Relaxed structures from a DFT study of an O vacancy near the interface of SiO2 on 4H-SiC(11-20)

They can include metastable forms and reference structures, such as a clean host or a free molecule. Learned potentials proposed many of the starting structures, and made any amorphous part.

A periodic cell (C80H4O56Si106, charge -2), relaxed in r2SCAN:
246
Lattice="10.6618 0 0 0 10.0772 0 0.455 0.5969 26.1351" pbc="T T T"
C 8.105 2.11 0.526
Si 2.798 0.166 0.63
C 2.827 2.086 0.585
C 6.417 9.523 0.617
Si 8.119 0.211 0.712
Si 4.574 5.203 0.705
C 4.549 7.087 0.658
C 10.048 7.227 0.747
Si 6.336 7.628 0.656
Si 1.025 2.641 0.755
Si 6.335 2.734 0.754
C 0.931 4.538 0.774
C 6.342 4.606 0.794
Si 9.918 5.362 0.766
C 1.077 9.524 0.768
Si 1.169 7.681 0.899
Si 9.021 2.734 2.125
Si 0.121 0.18 2.223
Si 5.447 0.157 2.155
Si 3.699 2.679 2.175
C 3.687 4.562 2.238
C 7.269 7.115 2.224
Si 3.721 7.72 2.24
Si 9.045 7.777 2.228
C 3.674 9.626 2.208
C 9.012 9.664 2.238
C 5.464 2.048 2.255
C 0.121 2.065 2.259
C 9.027 4.626 2.26
Si 1.912 5.173 2.278
Si 7.248 5.231 2.287
C 1.982 7.042 2.384
Si 2.802 0.174 3.748
C 2.795 2.068 3.741
C 8.135 2.095 3.721
C 6.356 9.623 3.727
Si 8.126 0.201 3.757
Si 1.013 2.688 3.787
Si 6.352 2.69 3.774
C 1.018 4.569 3.815
C 6.351 4.58 3.805
Si 4.579 5.208 3.773
Si 9.91 5.22 3.795
C 4.611 7.107 3.777
C 9.915 7.121 3.786
Si 1.036 7.727 3.825
Si 6.379 7.738 3.758
C 1.027 9.618 3.769
Si 0.135 0.174 5.307
Si 5.467 0.174 5.283
C 0.13 2.066 5.326
C 5.465 2.067 5.315
Si 3.686 2.69 5.288
Si 9.017 2.7 5.288
C 3.691 4.581 5.316
C 9.021 4.587 5.328
Si 1.915 5.21 5.333
Si 7.244 5.215 5.326
C 7.255 7.111 5.31
Si 3.702 7.731 5.306
Si 9.026 7.741 5.314
C 3.69 9.62 5.298
C 9.015 9.632 5.303
C 1.924 7.105 5.353
Si 2.803 0.173 6.838
Si 8.131 0.177 6.84
C 2.798 2.069 6.836
C 8.128 2.073 6.839
C 4.589 7.107 6.844
Si 6.364 7.734 6.841
C 6.354 9.623 6.833
Si 1.02 2.693 6.86
Si 6.351 2.693 6.852
C 1.027 4.581 6.871
C 6.357 4.582 6.864
Si 4.582 5.212 6.851
Si 9.913 5.215 6.856
C 9.917 7.112 6.855
Si 1.032 7.734 6.868
C 1.023 9.622 6.853
C 5.463 2.069 8.396
C 10.792 2.072 8.407
Si 3.684 2.691 8.377
Si 9.016 2.696 8.384
C 3.695 4.58 8.392
C 9.026 4.584 8.392
Si 1.92 5.213 8.403
Si 7.251 5.215 8.394
C 1.924 7.109 8.401
C 7.254 7.109 8.381
Si 3.7 7.731 8.378
Si 9.029 7.736 8.387
C 3.689 9.619 8.38
C 9.018 9.625 8.384
Si 5.465 10.251 8.377
Si 10.795 10.255 8.393
C 2.792 2.063 9.909
C 8.124 2.071 9.927
Si 6.348 2.692 9.941
C 1.035 4.582 9.945
C 6.367 4.581 9.934
Si 4.59 5.208 9.929
Si 9.921 5.214 9.923
C 4.597 7.102 9.903
C 9.928 7.11 9.922
Si 1.039 7.735 9.934
Si 6.372 7.733 9.915
C 1.018 9.627 9.933
C 6.35 9.623 9.92
Si 2.797 10.245 9.921
Si 8.129 10.252 9.922
Si 1.017 2.694 9.952
Si 3.674 2.685 11.441
C 7.285 7.11 11.443
Si 3.711 7.717 11.434
C 5.45 2.072 11.487
C 10.779 2.085 11.514
Si 9.008 2.696 11.467
C 3.703 4.567 11.466
C 9.041 4.584 11.458
Si 1.937 5.215 11.482
Si 7.263 5.213 11.466
C 1.935 7.108 11.462
Si 9.056 7.74 11.463
C 3.684 9.608 11.461
C 9.012 9.627 11.458
Si 5.448 10.257 11.463
Si 10.788 10.262 11.477
C 2.744 2.041 12.922
C 4.656 7.041 12.905
C 8.09 2.051 12.999
Si 6.336 2.693 13.048
C 6.386 4.575 13.019
Si 4.604 5.163 13.016
Si 9.958 5.235 12.976
C 9.961 7.118 13.005
Si 1.082 7.747 13.018
Si 6.393 7.742 12.962
C 1.006 9.624 13.01
C 6.312 9.634 12.993
Si 2.773 10.237 12.999
Si 8.09 10.23 12.995
Si 1.025 2.73 13.068
C 1.09 4.626 13.052
Si 8.982 2.736 14.449
Si 3.868 7.684 14.41
Si 3.576 2.601 14.452
C 9.044 4.614 14.48
Si 7.294 5.304 14.5
C 2.084 7.21 14.533
C 7.268 7.162 14.503
Si 9.025 7.703 14.535
C 3.726 9.525 14.489
C 8.995 9.56 14.473
Si 10.705 10.22 14.516
C 5.362 2.042 14.576
C 10.726 2.039 14.586
C 3.734 4.502 14.603
Si 2.002 5.331 14.608
Si 5.455 10.222 14.593
H 8.508 9.935 15.381
H 2.871 2.081 15.637
O 4.774 7.262 15.735
O 0.965 5.05 15.825
O 9.713 6.921 15.85
O 3.069 9.473 15.816
O 6.21 9.463 15.838
O 5.461 2.688 15.895
O 6.448 4.99 15.854
Si 10.021 5.31 15.927
O 0.574 9.471 15.861
O 8.458 2.336 15.965
O 0.344 2.43 15.99
Si 4.994 4.287 16.027
Si 6.313 7.815 16.002
Si 1.789 8.401 15.98
Si 9.691 2.79 16.959
O 9.605 4.413 17.219
O 1.637 7.575 17.334
O 6.985 7.454 17.417
O 4.38 4.642 17.451
O 9.713 2.03 18.337
Si 4.575 4.304 19.034
Si 1.73 7.763 18.953
Si 7.2 8.034 18.965
O 8.607 8.877 18.955
O 3.285 8.111 19.149
O 5.873 8.945 19.145
O 3.909 2.873 19.275
O 6.149 4.236 19.34
O 0.6 8.859 19.337
O 3.888 10.47 19.59
O 1.444 6.405 19.778
Si 9.344 2.071 19.922
O 3.827 5.389 19.928
Si 4.436 8.987 19.885
Si 9.819 9.159 20.016
O 7.797 2.409 20.131
O 7.34 6.987 20.142
Si 3.341 1.723 20.233
O 1.733 1.87 20.259
O 9.714 0.622 20.471
O 10.227 3.162 20.709
Si 6.961 3.701 20.652
Si 2.51 5.715 20.825
Si 1.051 2.926 21.279
O 1.841 4.325 21.33
O 7.892 4.822 21.282
O 9.697 8.36 21.399
O 4.565 8.572 21.414
Si 6.998 6.243 21.663
O 3.747 1.833 21.791
O 5.897 3.209 21.757
O 2.901 6.624 22.064
Si 3.308 8.226 22.521
Si 5.039 2.214 22.654
O 1.033 2.287 22.784
O 8.129 6.885 22.8
Si 8.955 8.249 22.823
O 5.895 0.903 23
O 7.991 9.518 23.156
Si 7.191 0.611 23.909
O 8.091 1.976 23.939
O 4.361 7.903 23.884
O 4.562 2.905 24.035
O 10.121 8.247 23.98
Si 0.867 3.115 24.149
O 10.045 3.749 24.055
O 2.225 4.012 24.347
O 7.588 4.517 24.447
Si 8.645 3.27 24.728
Si 3.651 3.668 25.101
Si 3.955 8.357 25.343
Si 10.313 8.97 25.387
O 6.479 10.466 25.389
O 4.313 5.089 25.546
Si 7.77 5.801 25.452
O 7.461 7.428 25.481
O 0.977 9.951 25.541
O 3.877 10.002 25.518
O 9.164 10.107 25.545
O 0.767 2.446 25.635
H 6.013 2.867 25.743
O 9.379 5.656 25.667
O 2.475 7.739 25.749
H 1.915 5.532 26.039

A periodic cell (C80H4O56Si106, charge +2), relaxed in r2SCAN:
246
Lattice="10.6618 0 0 0 10.0772 0 0.455 0.5969 26.1351" pbc="T T T"
C 8.128 2.141 0.514
Si 2.799 0.194 0.613
C 2.84 2.119 0.576
C 6.408 9.562 0.589
Si 8.12 0.237 0.695
C 4.573 7.113 0.674
C 10.04 7.236 0.706
Si 6.362 7.662 0.656
C 1.078 9.533 0.718
Si 1.03 2.665 0.787
Si 6.346 2.745 0.777
C 0.939 4.555 0.778
C 6.337 4.621 0.811
Si 4.576 5.229 0.759
Si 9.924 5.362 0.789
Si 1.16 7.69 0.886
Si 9.032 2.748 2.147
Si 0.125 0.191 2.214
Si 5.446 0.178 2.162
Si 3.71 2.695 2.198
C 7.272 7.132 2.204
Si 9.045 7.792 2.227
C 3.668 9.647 2.18
C 9.011 9.677 2.203
C 0.129 2.074 2.262
C 5.473 2.062 2.256
C 3.69 4.579 2.253
C 9.029 4.64 2.262
Si 1.915 5.184 2.298
Si 7.253 5.245 2.313
Si 3.717 7.747 2.272
C 1.981 7.059 2.357
Si 2.799 0.19 3.749
C 2.8 2.08 3.736
C 8.14 2.104 3.714
C 1.026 9.626 3.748
C 6.357 9.634 3.711
Si 8.129 0.212 3.753
Si 1.019 2.698 3.803
Si 6.359 2.701 3.79
C 1.019 4.58 3.816
C 6.353 4.592 3.809
Si 4.582 5.218 3.799
Si 9.914 5.23 3.81
C 4.613 7.119 3.773
C 9.917 7.132 3.767
Si 1.036 7.738 3.825
Si 6.38 7.753 3.764
Si 0.134 0.182 5.307
Si 5.465 0.182 5.285
C 0.133 2.071 5.324
C 5.468 2.074 5.312
Si 3.69 2.697 5.299
Si 9.022 2.706 5.297
C 3.69 4.587 5.32
C 9.022 4.593 5.326
Si 1.916 5.216 5.346
Si 7.247 5.222 5.339
C 1.923 7.112 5.34
C 7.256 7.118 5.298
Si 3.699 7.74 5.314
Si 9.025 7.748 5.313
C 3.689 9.627 5.283
C 9.014 9.638 5.287
Si 2.799 0.177 6.837
Si 8.129 0.181 6.839
C 2.799 2.07 6.832
C 8.13 2.075 6.834
C 4.587 7.109 6.837
C 9.915 7.114 6.845
Si 6.361 7.737 6.839
C 1.022 9.624 6.843
C 6.353 9.624 6.823
Si 1.022 2.695 6.868
Si 6.353 2.695 6.859
C 1.025 4.583 6.871
C 6.356 4.584 6.862
Si 4.582 5.214 6.86
Si 9.913 5.218 6.865
Si 1.029 7.736 6.869
C 5.462 2.066 8.392
C 10.791 2.068 8.407
Si 3.684 2.689 8.379
Si 9.017 2.693 8.389
C 3.691 4.577 8.39
C 9.024 4.581 8.392
Si 1.917 5.21 8.409
Si 7.249 5.212 8.395
C 1.919 7.106 8.397
C 7.252 7.107 8.37
Si 3.695 7.729 8.373
Si 9.025 7.733 8.386
C 3.686 9.617 8.372
C 9.015 9.621 8.376
Si 5.462 10.25 8.375
Si 10.792 10.252 8.391
C 2.79 2.057 9.906
C 8.123 2.063 9.928
Si 6.347 2.685 9.94
C 1.031 4.575 9.948
C 6.361 4.573 9.93
Si 4.586 5.202 9.926
Si 9.919 5.206 9.926
C 4.591 7.096 9.892
C 9.922 7.101 9.919
Si 1.03 7.728 9.932
Si 6.365 7.727 9.903
C 1.014 9.62 9.933
C 6.347 9.616 9.914
Si 2.792 10.242 9.915
Si 8.125 10.245 9.918
Si 1.016 2.688 9.956
Si 3.671 2.673 11.438
C 7.28 7.096 11.426
Si 3.7 7.708 11.416
C 5.447 2.059 11.487
C 10.776 2.074 11.521
Si 9.005 2.683 11.469
C 3.696 4.554 11.463
C 9.036 4.571 11.462
Si 1.931 5.203 11.483
Si 7.259 5.199 11.456
C 1.927 7.097 11.464
Si 9.049 7.727 11.458
C 3.678 9.598 11.453
C 9.009 9.613 11.457
Si 5.443 10.246 11.453
Si 10.783 10.252 11.479
C 2.74 2.027 12.924
C 4.646 7.026 12.884
Si 6.381 7.729 12.924
C 8.088 2.031 13.008
Si 6.333 2.674 13.045
C 6.378 4.555 13.011
Si 4.598 5.149 13
Si 9.955 5.213 12.977
C 9.951 7.096 13.011
Si 1.065 7.732 13.012
C 0.998 9.608 13.02
C 6.307 9.619 12.988
Si 2.765 10.226 12.986
Si 8.087 10.211 12.99
Si 1.022 2.712 13.074
C 1.085 4.61 13.063
Si 3.837 7.667 14.365
Si 3.566 2.582 14.451
Si 8.976 2.702 14.46
C 9.043 4.58 14.493
Si 7.3 5.273 14.469
C 7.265 7.131 14.458
C 2.061 7.196 14.546
Si 9.021 7.678 14.534
C 3.725 9.51 14.474
C 8.987 9.534 14.48
Si 10.696 10.196 14.521
C 5.356 2.028 14.589
C 10.724 2.012 14.606
C 3.724 4.491 14.601
Si 1.985 5.311 14.613
Si 5.453 10.206 14.579
H 8.491 9.916 15.38
H 2.862 2.078 15.646
O 4.725 7.218 15.7
O 6.463 4.984 15.84
O 6.191 9.411 15.834
O 3.067 9.482 15.807
O 5.458 2.69 15.911
O 0.959 5.041 15.856
Si 10.006 5.269 15.936
O 9.674 6.884 15.884
Si 6.261 7.759 15.872
O 0.554 9.447 15.891
O 8.454 2.298 15.992
O 0.348 2.382 16.029
Si 5.005 4.294 15.972
Si 1.799 8.415 15.951
Si 9.691 2.736 16.967
O 9.618 4.359 17.26
O 6.863 7.331 17.332
O 4.465 4.724 17.441
O 1.734 7.673 17.4
O 9.676 1.933 18.369
Si 6.992 8.054 18.736
O 8.42 8.825 18.835
Si 4.662 4.301 18.96
Si 1.642 7.839 18.974
O 5.676 8.955 18.956
O 4.094 2.798 19.102
O 0.378 8.751 19.423
O 6.197 4.402 19.455
O 3.035 8.472 19.486
O 1.456 6.455 19.808
Si 9.312 1.972 19.933
O 3.814 5.29 19.945
Si 4.435 9.073 19.943
Si 9.57 9.076 19.922
O 7.012 7.084 20.054
O 7.829 2.528 20.207
O 4.254 0.507 20.326
Si 3.567 1.934 20.338
O 1.955 1.85 20.36
O 9.45 10.538 20.54
Si 7.151 3.913 20.658
Si 2.452 5.592 20.732
O 10.287 2.924 20.769
O 8.29 5.078 20.966
Si 8.024 6.632 21.194
O 9.192 7.998 21.243
Si 1.109 2.818 21.348
O 1.698 4.332 21.33
O 4.814 8.289 21.363
O 3.984 2.62 21.727
O 6.3 3.717 22.012
O 2.921 6.509 22.064
Si 4.015 7.546 22.477
Si 5.258 2.678 22.704
O 7.767 6.977 22.765
O 5.917 1.221 22.919
O 1.137 2.224 22.851
Si 8.686 8.322 22.986
O 7.797 9.618 23.089
Si 7.129 0.797 23.918
O 8.15 2.046 23.929
O 4.388 7.902 23.935
O 10.005 8.309 23.891
O 10.094 3.769 24.005
O 4.708 3.19 24.101
Si 0.908 3.13 24.181
O 2.262 4.042 24.315
O 7.636 4.573 24.429
Si 8.704 3.332 24.766
Si 3.655 3.764 25.166
O 6.439 10.523 25.349
O 7.466 7.439 25.432
Si 10.28 8.994 25.392
Si 7.776 5.798 25.519
Si 3.958 8.381 25.478
O 0.95 9.964 25.474
O 3.872 10.009 25.463
O 9.119 10.116 25.488
O 0.783 2.473 25.648
O 4.256 5.225 25.57
O 9.393 5.658 25.667
O 2.469 7.761 25.688
H 6.043 2.893 25.752
H 1.919 5.554 26.046

A periodic cell (C80H4O56Si106, charge +2), relaxed in r2SCAN:
246
Lattice="10.6618 0 0 0 10.0772 0 0.455 0.5969 26.1351" pbc="T T T"
C 8.101 2.128 0.517
Si 2.816 0.16 0.582
C 2.822 2.084 0.574
C 6.419 9.534 0.601
Si 8.128 0.229 0.702
Si 4.573 5.197 0.705
C 4.56 7.084 0.652
C 10.059 7.224 0.729
Si 6.349 7.633 0.658
C 1.089 9.515 0.718
Si 1.018 2.636 0.751
Si 6.328 2.736 0.755
C 0.932 4.534 0.773
C 6.336 4.606 0.811
Si 9.921 5.355 0.775
Si 1.191 7.659 0.847
Si 9.02 2.733 2.125
Si 0.13 0.171 2.21
Si 5.452 0.161 2.151
C 5.46 2.046 2.249
Si 3.695 2.673 2.169
C 3.684 4.558 2.232
C 7.278 7.116 2.219
Si 3.726 7.718 2.231
Si 9.055 7.775 2.224
C 3.675 9.621 2.175
C 9.018 9.664 2.221
C 0.12 2.056 2.251
C 9.028 4.624 2.264
Si 1.91 5.167 2.273
Si 7.248 5.23 2.297
C 1.988 7.04 2.351
Si 2.809 0.171 3.735
C 2.797 2.062 3.733
C 8.135 2.091 3.716
C 1.034 9.61 3.75
C 6.359 9.62 3.716
Si 8.131 0.199 3.752
Si 1.016 2.682 3.781
Si 6.352 2.687 3.771
C 1.019 4.564 3.812
C 6.35 4.576 3.809
Si 4.577 5.205 3.768
Si 9.912 5.216 3.796
C 4.614 7.103 3.766
C 9.922 7.117 3.776
Si 1.043 7.721 3.81
Si 6.384 7.736 3.758
Si 0.139 0.17 5.301
Si 5.468 0.169 5.279
C 0.132 2.059 5.321
C 5.466 2.06 5.311
Si 3.688 2.686 5.282
Si 9.021 2.696 5.282
C 3.691 4.574 5.313
C 9.022 4.581 5.329
Si 1.917 5.206 5.329
Si 7.245 5.212 5.326
C 1.928 7.1 5.34
C 7.258 7.106 5.306
Si 3.706 7.725 5.301
Si 9.03 7.735 5.311
C 3.694 9.614 5.285
C 9.02 9.625 5.293
Si 2.805 0.167 6.832
Si 8.134 0.172 6.838
C 2.8 2.061 6.83
C 8.131 2.065 6.836
Si 6.355 2.688 6.845
Si 4.583 5.208 6.845
C 4.591 7.101 6.839
Si 6.366 7.727 6.84
C 1.028 9.615 6.845
C 6.359 9.615 6.828
Si 1.024 2.688 6.854
C 1.028 4.574 6.87
C 6.358 4.575 6.864
Si 9.916 5.212 6.854
C 9.921 7.106 6.85
Si 1.036 7.727 6.863
C 5.463 2.059 8.391
C 10.793 2.063 8.405
Si 3.686 2.686 8.367
Si 9.021 2.691 8.377
C 3.696 4.572 8.389
C 9.027 4.576 8.393
Si 1.922 5.208 8.399
Si 7.254 5.21 8.389
C 1.926 7.102 8.399
C 7.258 7.102 8.38
Si 3.702 7.723 8.375
Si 9.033 7.728 8.386
C 3.692 9.611 8.376
C 9.022 9.616 8.38
Si 5.467 10.242 8.375
Si 10.798 10.247 8.389
C 2.792 2.054 9.903
C 8.126 2.061 9.927
Si 1.018 2.691 9.945
Si 6.354 2.689 9.924
C 1.036 4.575 9.946
C 6.366 4.572 9.936
Si 4.591 5.205 9.92
Si 9.925 5.21 9.92
C 4.598 7.095 9.905
C 9.93 7.102 9.923
Si 1.04 7.727 9.935
Si 6.374 7.723 9.915
C 1.021 9.619 9.935
C 6.356 9.613 9.919
Si 2.798 10.239 9.918
Si 8.132 10.243 9.92
Si 3.67 2.681 11.424
C 7.289 7.098 11.447
Si 3.712 7.709 11.435
C 5.447 2.057 11.48
C 10.779 2.077 11.524
Si 9.009 2.693 11.46
C 3.704 4.56 11.463
C 9.043 4.576 11.461
Si 1.936 5.21 11.479
Si 7.269 5.205 11.46
C 1.937 7.103 11.47
Si 9.062 7.731 11.464
C 3.686 9.599 11.463
C 9.016 9.619 11.459
Si 5.452 10.241 11.457
Si 10.791 10.254 11.483
C 2.743 2.029 12.919
C 4.657 7.037 12.913
C 8.085 2.037 13.012
Si 6.339 2.689 13.002
C 6.384 4.559 13.024
Si 4.607 5.158 13.002
Si 9.96 5.231 12.979
C 9.963 7.113 13.011
Si 1.084 7.742 13.025
Si 6.4 7.725 12.963
C 1.007 9.619 13.023
C 6.318 9.618 12.992
Si 2.773 10.228 12.996
Si 8.101 10.218 12.998
Si 1.016 2.73 13.075
C 1.092 4.621 13.057
Si 3.55 2.607 14.436
Si 3.877 7.662 14.426
Si 8.977 2.734 14.464
C 9.052 4.609 14.486
Si 7.307 5.291 14.504
C 7.272 7.149 14.515
Si 9.036 7.696 14.544
C 3.718 9.53 14.513
C 8.997 9.554 14.483
Si 10.713 10.212 14.536
C 5.361 2.012 14.608
C 10.724 2.032 14.62
C 3.738 4.492 14.589
Si 2 5.325 14.611
C 2.089 7.213 14.555
Si 5.493 10.188 14.593
H 8.509 9.934 15.389
H 2.886 2.08 15.646
O 5.523 2.674 15.842
O 0.975 5.046 15.837
O 4.773 7.245 15.755
O 3.075 9.482 15.816
O 6.451 4.973 15.863
Si 10.028 5.311 15.935
O 9.724 6.922 15.859
O 6.22 9.443 15.851
O 0.578 9.466 15.886
O 8.436 2.344 15.974
O 0.315 2.421 16.024
Si 4.992 4.29 15.989
Si 6.315 7.795 16.006
Si 1.79 8.4 16.011
Si 9.65 2.806 16.986
O 9.597 4.431 17.231
O 4.34 4.549 17.41
O 6.952 7.459 17.45
O 1.66 7.601 17.391
O 9.586 2.09 18.39
Si 7.143 8.139 18.934
Si 4.567 4.23 18.978
Si 1.754 7.79 19.007
O 8.606 8.846 18.996
O 5.858 9.119 19.079
O 3.343 8.029 19.203
O 3.952 2.8 19.302
O 6.143 4.232 19.301
O 0.628 8.899 19.395
O 3.684 10.419 19.589
Si 4.429 9.037 19.835
O 3.824 5.336 19.852
O 1.478 6.492 19.942
Si 9.302 2.135 19.987
Si 9.824 9.2 20.033
Si 3.26 1.711 20.245
O 1.672 1.967 20.237
O 7.053 7.118 20.174
O 7.781 2.508 20.333
O 9.675 0.661 20.488
O 10.192 3.246 20.749
Si 6.799 3.724 20.7
Si 2.586 5.685 20.827
Si 1.018 2.988 21.306
O 1.854 4.367 21.396
O 9.675 8.371 21.404
O 4.656 8.655 21.39
O 7.439 4.976 21.469
O 5.645 3.233 21.698
Si 6.886 6.489 21.674
O 3.647 1.693 21.815
O 3.281 6.498 22.051
Si 4.666 7.33 22.347
Si 4.924 2.174 22.656
O 1.016 2.31 22.789
O 7.933 7.08 22.778
Si 8.924 8.354 22.824
O 5.877 0.931 22.981
O 8.005 9.639 23.13
Si 7.173 0.695 23.907
O 8.051 2.058 23.927
O 4.566 7.857 23.9
O 4.495 2.88 24.035
O 10.036 3.788 24.046
O 10.077 8.244 23.972
Si 0.85 3.142 24.157
O 2.204 4.045 24.354
O 7.579 4.582 24.435
Si 8.636 3.327 24.732
Si 3.624 3.678 25.11
Si 4.008 8.338 25.333
Si 10.287 8.964 25.39
O 6.48 10.491 25.382
O 4.325 5.097 25.522
Si 7.77 5.81 25.5
O 7.466 7.434 25.476
O 0.972 9.942 25.512
O 3.887 9.98 25.451
O 9.17 10.13 25.528
O 0.753 2.448 25.628
H 6.012 2.891 25.727
O 9.377 5.651 25.68
O 2.506 7.743 25.666
H 1.909 5.53 26.035

A periodic cell (C80H4O56Si106, charge +1, net moment 1 μB), relaxed in r2SCAN:
246
Lattice="10.6618 0 0 0 10.0772 0 0.455 0.5969 26.1351" pbc="T T T"
C 8.123 2.14 0.517
Si 2.799 0.187 0.609
C 2.836 2.116 0.579
Si 6.343 7.659 0.647
C 6.404 9.56 0.588
Si 8.115 0.235 0.693
Si 4.569 5.239 0.747
C 4.556 7.119 0.66
C 10.04 7.239 0.709
C 1.074 9.537 0.728
Si 1.028 2.664 0.778
Si 6.342 2.747 0.773
C 0.935 4.556 0.775
C 6.332 4.622 0.808
Si 9.922 5.367 0.781
Si 1.166 7.692 0.879
Si 9.027 2.75 2.14
Si 0.121 0.193 2.211
Si 5.44 0.179 2.155
Si 3.704 2.697 2.19
C 7.265 7.135 2.202
Si 9.04 7.793 2.22
C 3.665 9.647 2.184
C 9.007 9.679 2.207
C 0.125 2.077 2.26
C 5.468 2.064 2.256
C 3.686 4.581 2.251
C 9.025 4.643 2.26
Si 1.912 5.188 2.291
Si 7.247 5.249 2.305
Si 3.715 7.746 2.251
C 1.977 7.061 2.36
Si 2.796 0.19 3.744
Si 8.124 0.214 3.749
C 2.795 2.082 3.736
C 8.135 2.107 3.714
C 6.352 9.636 3.711
Si 1.014 2.7 3.797
Si 6.353 2.703 3.784
C 1.015 4.582 3.814
C 6.349 4.594 3.807
Si 4.576 5.222 3.791
Si 9.909 5.232 3.803
C 4.607 7.122 3.769
C 9.911 7.135 3.766
Si 1.032 7.74 3.819
Si 6.375 7.754 3.757
C 1.022 9.629 3.75
Si 0.129 0.184 5.303
Si 5.46 0.183 5.279
C 0.128 2.074 5.322
C 5.463 2.076 5.311
Si 3.684 2.7 5.294
Si 9.017 2.708 5.292
C 3.685 4.589 5.318
C 9.017 4.596 5.325
Si 1.911 5.219 5.34
Si 7.241 5.224 5.333
C 1.918 7.115 5.341
C 7.25 7.121 5.297
Si 3.695 7.741 5.306
Si 9.02 7.75 5.308
C 3.684 9.63 5.284
C 9.01 9.64 5.288
Si 2.794 0.179 6.833
Si 8.124 0.183 6.835
C 2.793 2.073 6.83
C 8.125 2.077 6.833
C 4.581 7.112 6.835
C 9.91 7.117 6.845
Si 6.355 7.739 6.836
C 1.016 9.627 6.843
C 6.348 9.627 6.822
Si 1.016 2.697 6.864
Si 6.348 2.698 6.854
C 1.02 4.585 6.87
C 6.351 4.587 6.861
Si 4.576 5.217 6.856
Si 9.908 5.22 6.861
Si 1.024 7.738 6.866
C 5.457 2.069 8.39
C 10.786 2.071 8.405
Si 3.678 2.691 8.376
Si 9.011 2.696 8.386
C 3.686 4.58 8.39
C 9.018 4.584 8.391
Si 1.911 5.213 8.406
Si 7.243 5.214 8.393
C 1.914 7.109 8.397
C 7.246 7.109 8.37
Si 3.689 7.731 8.371
Si 9.02 7.735 8.383
C 3.68 9.619 8.371
C 9.01 9.624 8.375
Si 5.456 10.252 8.371
Si 10.787 10.255 8.389
C 2.784 2.06 9.904
C 8.117 2.066 9.926
Si 6.341 2.688 9.937
C 1.025 4.578 9.947
C 6.355 4.576 9.929
Si 4.58 5.205 9.926
Si 9.912 5.209 9.925
C 4.585 7.099 9.893
C 9.916 7.104 9.919
Si 1.025 7.731 9.932
Si 6.36 7.729 9.903
C 1.007 9.623 9.931
C 6.341 9.618 9.912
Si 2.786 10.245 9.913
Si 8.119 10.247 9.916
Si 1.01 2.691 9.953
Si 3.664 2.677 11.437
C 7.273 7.099 11.427
Si 3.694 7.711 11.418
Si 5.437 10.249 11.45
C 5.441 2.062 11.482
C 10.77 2.077 11.519
Si 8.999 2.686 11.469
C 3.691 4.558 11.464
C 9.03 4.574 11.462
Si 1.924 5.206 11.484
Si 7.252 5.202 11.458
C 1.92 7.1 11.465
Si 9.043 7.729 11.459
C 3.671 9.601 11.451
C 9.002 9.616 11.455
Si 10.777 10.254 11.477
C 2.733 2.03 12.921
C 4.638 7.029 12.886
Si 6.374 7.731 12.928
C 8.082 2.035 13.006
Si 6.327 2.678 13.041
C 6.372 4.559 13.012
Si 4.591 5.152 13.005
Si 9.947 5.217 12.98
C 9.944 7.1 13.011
Si 1.059 7.735 13.016
C 0.991 9.61 13.016
C 6.3 9.622 12.982
Si 2.757 10.229 12.985
Si 8.08 10.214 12.99
Si 1.015 2.715 13.072
C 1.078 4.614 13.063
Si 3.561 2.587 14.449
Si 3.829 7.672 14.37
Si 8.97 2.706 14.461
C 9.034 4.584 14.492
Si 7.289 5.279 14.476
C 7.254 7.137 14.465
C 2.054 7.199 14.549
Si 9.012 7.68 14.537
C 3.713 9.515 14.471
C 8.98 9.538 14.478
Si 10.69 10.198 14.52
C 5.35 2.031 14.577
C 10.718 2.015 14.602
C 3.72 4.492 14.606
Si 1.981 5.316 14.616
Si 5.441 10.211 14.571
H 8.485 9.92 15.378
H 2.861 2.075 15.643
O 4.72 7.229 15.701
O 6.452 4.989 15.845
O 6.183 9.427 15.824
O 3.058 9.488 15.801
O 5.464 2.685 15.896
O 0.951 5.04 15.851
Si 9.999 5.271 15.939
O 9.667 6.885 15.88
Si 6.254 7.776 15.888
O 0.548 9.45 15.885
O 8.453 2.297 15.989
O 0.344 2.386 16.021
Si 5 4.284 15.989
Si 1.793 8.415 15.97
Si 9.69 2.733 16.971
O 9.61 4.357 17.255
O 6.858 7.374 17.343
O 1.716 7.672 17.404
O 4.456 4.672 17.456
O 9.685 1.929 18.365
Si 7.01 8.09 18.761
O 8.464 8.825 18.824
Si 4.646 4.249 18.988
Si 1.69 7.822 18.997
O 5.72 9.002 19.023
O 4.16 2.713 19.112
O 3.115 8.416 19.427
O 0.428 8.762 19.435
O 6.187 4.394 19.467
O 1.464 6.436 19.801
Si 9.318 1.968 19.935
O 3.763 5.203 19.943
Si 9.612 9.071 19.919
O 7.075 7.062 20.026
Si 4.47 9.004 20.051
O 7.831 2.52 20.184
O 1.952 1.893 20.339
Si 3.568 1.888 20.355
O 4.192 10.52 20.404
O 9.47 10.536 20.535
Si 7.145 3.895 20.663
O 10.281 2.929 20.765
Si 2.46 5.623 20.797
O 8.283 5.054 20.989
Si 8.033 6.613 21.205
O 9.217 8.004 21.241
Si 1.11 2.846 21.343
O 1.66 4.36 21.372
O 4.888 8.204 21.382
O 3.973 2.61 21.735
O 6.314 3.664 22.019
O 2.939 6.552 22.043
Si 4.405 7.129 22.503
Si 5.249 2.651 22.704
O 1.123 2.221 22.842
O 7.833 6.966 22.781
O 5.913 1.196 22.921
Si 8.728 8.329 22.962
O 7.826 9.614 23.089
Si 7.127 0.779 23.909
O 8.146 2.034 23.937
O 4.377 7.932 23.905
O 10.031 8.321 23.892
O 10.089 3.766 24.011
O 4.71 3.158 24.112
Si 0.905 3.122 24.171
O 2.26 4.028 24.321
O 7.63 4.565 24.433
Si 8.698 3.325 24.76
Si 3.655 3.753 25.158
O 7.465 7.438 25.44
Si 3.953 8.374 25.393
Si 10.289 8.997 25.388
O 6.441 10.52 25.35
Si 7.77 5.799 25.509
O 0.951 9.973 25.488
O 3.866 10.013 25.471
O 9.123 10.113 25.497
O 0.775 2.472 25.646
O 4.253 5.21 25.574
O 9.388 5.661 25.666
O 2.464 7.762 25.696
H 6.039 2.887 25.753
H 1.915 5.555 26.043
